Relaxed structures from a DFT study of CHCHC(O)CHCCHC adsorbed on Ni(111)

They can include metastable forms and reference structures, such as a clean host or a free molecule. Learned potentials proposed many of the starting structures, and made any amorphous part.

A slab (C7H4Ni64O, net moment 36.7 μB), relaxed in rev-vdW-DF2 with the first 32 atoms held:
76
Lattice="9.8909 0 0 -4.9455 8.5658 0 0 0 22.5" pbc="T T F"
Ni 0 0 6
Ni 2.473 0 6
Ni 4.946 0 6
Ni 7.418 0 6
Ni -1.236 2.141 6
Ni 1.236 2.141 6
Ni 3.709 2.141 6
Ni 6.182 2.141 6
Ni -2.473 4.283 6
Ni 0 4.283 6
Ni 2.473 4.283 6
Ni 4.946 4.283 6
Ni -3.709 6.424 6
Ni -1.236 6.424 6
Ni 1.236 6.424 6
Ni 3.709 6.424 6
Ni 0 1.428 8.019
Ni 2.473 1.428 8.019
Ni 4.946 1.428 8.019
Ni 7.418 1.428 8.019
Ni -1.236 3.569 8.019
Ni 1.236 3.569 8.019
Ni 3.709 3.569 8.019
Ni 6.182 3.569 8.019
Ni -2.473 5.71 8.019
Ni 0 5.71 8.019
Ni 2.473 5.71 8.019
Ni 4.946 5.71 8.019
Ni -3.709 7.852 8.019
Ni -1.236 7.852 8.019
Ni 1.236 7.852 8.019
Ni 3.709 7.852 8.019
Ni 1.242 0.706 10.012
Ni 3.707 0.701 10.025
Ni -0.002 2.849 10.015
Ni 7.422 2.849 10.014
Ni 2.487 2.855 10.007
Ni 4.957 2.854 10.021
Ni -1.24 4.995 10.019
Ni 1.239 5.002 10.011
Ni 3.722 5.003 10.023
Ni -0.004 7.141 10.019
Ni 6.202 0.711 10.069
Ni 8.651 0.695 10.062
Ni 6.19 5.013 10.07
Ni -2.495 7.121 10.072
Ni 4.953 7.131 10.058
Ni 2.482 7.152 10.055
Ni 0.032 0.074 12.04
Ni 3.696 2.114 11.998
Ni -1.198 2.155 12.011
Ni 1.261 2.18 11.99
Ni 0.014 4.28 12.021
Ni 2.425 4.263 11.989
Ni -1.2 6.391 12.01
Ni 1.206 6.405 12.005
Ni 0 8.558 12.013
Ni 2.517 0.009 12.061
Ni 6.21 2.112 12.112
Ni 4.872 4.247 12.059
Ni -2.401 4.258 12.07
Ni 3.657 6.389 12.059
Ni 7.381 0.005 12.204
Ni -3.678 6.414 12.365
C 6.272 3.55 13.232
C -3.65 7.928 13.503
C 5.067 5.583 13.665
C 3.778 7.721 14.013
H -2.697 8.295 13.981
C -4.854 8.479 14.024
C 5.37 4.238 14.074
C 3.866 6.267 14.052
O 2.641 8.338 14.155
H 0.087 0.826 14.631
H 3.07 5.753 14.606
H 4.812 3.739 14.878

A slab (C7H4Ni64O, net moment 37 μB), relaxed in rev-vdW-DF2 with the first 32 atoms held:
76
Lattice="9.8909 0 0 -4.9455 8.5658 0 0 0 22.5" pbc="T T F"
Ni 0 0 6
Ni 2.473 0 6
Ni 4.946 0 6
Ni 7.418 0 6
Ni -1.236 2.141 6
Ni 1.236 2.141 6
Ni 3.709 2.141 6
Ni 6.182 2.141 6
Ni -2.473 4.283 6
Ni 0 4.283 6
Ni 2.473 4.283 6
Ni 4.946 4.283 6
Ni -3.709 6.424 6
Ni -1.236 6.424 6
Ni 1.236 6.424 6
Ni 3.709 6.424 6
Ni 0 1.428 8.019
Ni 2.473 1.428 8.019
Ni 4.946 1.428 8.019
Ni 7.418 1.428 8.019
Ni -1.236 3.569 8.019
Ni 1.236 3.569 8.019
Ni 3.709 3.569 8.019
Ni 6.182 3.569 8.019
Ni -2.473 5.71 8.019
Ni 0 5.71 8.019
Ni 2.473 5.71 8.019
Ni 4.946 5.71 8.019
Ni -3.709 7.852 8.019
Ni -1.236 7.852 8.019
Ni 1.236 7.852 8.019
Ni 3.709 7.852 8.019
Ni 3.705 0.701 10.034
Ni 6.189 0.721 10.019
Ni 8.668 0.716 10.013
Ni 4.957 2.848 10.033
Ni 7.428 2.87 10.039
Ni 1.235 4.979 10.021
Ni 3.727 4.987 10.015
Ni -2.465 7.131 10.011
Ni 0.007 7.127 10.018
Ni 2.485 7.13 10.006
Ni 4.958 7.137 10.007
Ni 1.243 0.725 10.065
Ni 0.005 2.842 10.066
Ni 2.462 2.837 10.055
Ni -1.233 4.98 10.054
Ni 6.219 4.985 10.083
Ni 4.986 0.009 11.998
Ni 3.733 2.126 12.019
Ni 8.645 2.051 12.045
Ni 2.518 4.287 12.004
Ni 4.926 4.282 12.016
Ni 1.303 6.425 11.99
Ni 3.719 6.41 12.016
Ni 2.475 8.507 11.99
Ni 4.928 8.535 12.002
Ni 2.483 0.016 12.113
Ni 6.169 2.119 12.061
Ni 0.072 4.292 12.067
Ni -1.15 6.437 12.055
Ni 6.134 6.42 12.062
Ni 1.296 2.116 12.206
Ni 7.411 4.278 12.377
C -2.545 7.136 13.222
C 7.392 2.763 13.513
C -1.336 5.114 13.676
C 8.601 2.219 14.03
H 6.441 2.396 13.994
C -0.034 2.984 14.021
C -0.129 4.437 14.062
C -1.647 6.457 14.078
O 1.105 2.37 14.157
H 8.611 1.306 14.638
H 0.667 4.958 14.61
H -1.096 6.964 14.882

A slab (C7H4Ni64O, net moment 36.7 μB), relaxed in rev-vdW-DF2 with the first 32 atoms held:
76
Lattice="9.8909 0 0 -4.9455 8.5658 0 0 0 22.5" pbc="T T F"
Ni 0 0 6
Ni 2.473 0 6
Ni 4.946 0 6
Ni 7.418 0 6
Ni -1.236 2.141 6
Ni 1.236 2.141 6
Ni 3.709 2.141 6
Ni 6.182 2.141 6
Ni -2.473 4.283 6
Ni 0 4.283 6
Ni 2.473 4.283 6
Ni 4.946 4.283 6
Ni -3.709 6.424 6
Ni -1.236 6.424 6
Ni 1.236 6.424 6
Ni 3.709 6.424 6
Ni 0 1.428 8.019
Ni 2.473 1.428 8.019
Ni 4.946 1.428 8.019
Ni 7.418 1.428 8.019
Ni -1.236 3.569 8.019
Ni 1.236 3.569 8.019
Ni 3.709 3.569 8.019
Ni 6.182 3.569 8.019
Ni -2.473 5.71 8.019
Ni 0 5.71 8.019
Ni 2.473 5.71 8.019
Ni 4.946 5.71 8.019
Ni -3.709 7.852 8.019
Ni -1.236 7.852 8.019
Ni 1.236 7.852 8.019
Ni 3.709 7.852 8.019
Ni 1.227 0.719 10.018
Ni 3.713 0.709 10.018
Ni 8.652 0.707 10.014
Ni 7.421 2.844 10.011
Ni -0.005 2.862 10.031
Ni -1.198 5.019 9.991
Ni 6.17 4.991 10.01
Ni -2.472 7.127 10.02
Ni 2.479 7.13 10.029
Ni 4.961 7.12 10.042
Ni 0.021 7.155 10.033
Ni 6.191 0.747 10.06
Ni 2.487 2.839 10.057
Ni 4.951 2.844 10.089
Ni 1.232 4.978 10.07
Ni 3.729 4.97 10.069
Ni -2.407 4.343 11.868
Ni 1.213 2.16 12.021
Ni 2.479 4.266 12.045
Ni 1.267 6.412 12.034
Ni 3.697 6.404 12.033
Ni -1.167 6.458 12.044
Ni 2.482 8.539 12.028
Ni 4.887 8.537 11.993
Ni -2.586 8.563 12.019
Ni 8.666 2.065 12.069
Ni 4.924 4.259 12.147
Ni 6.155 6.411 12.115
Ni 0.057 8.565 12.086
Ni 3.685 2.103 12.177
Ni 6.24 2.16 12.161
Ni -0.008 4.273 12.21
C 3.7 0.592 13.243
C -0.628 2.952 13.591
C -2.198 6.945 13.56
O 6.196 3.582 13.693
C 7.178 4.507 13.795
C -1.292 4.148 13.993
C -3.106 5.922 14.004
C -2.093 8.312 14.019
H 0.137 2.554 14.276
H -0.78 4.819 14.699
H 5.998 6.122 14.745
H 2.274 0.117 14.877
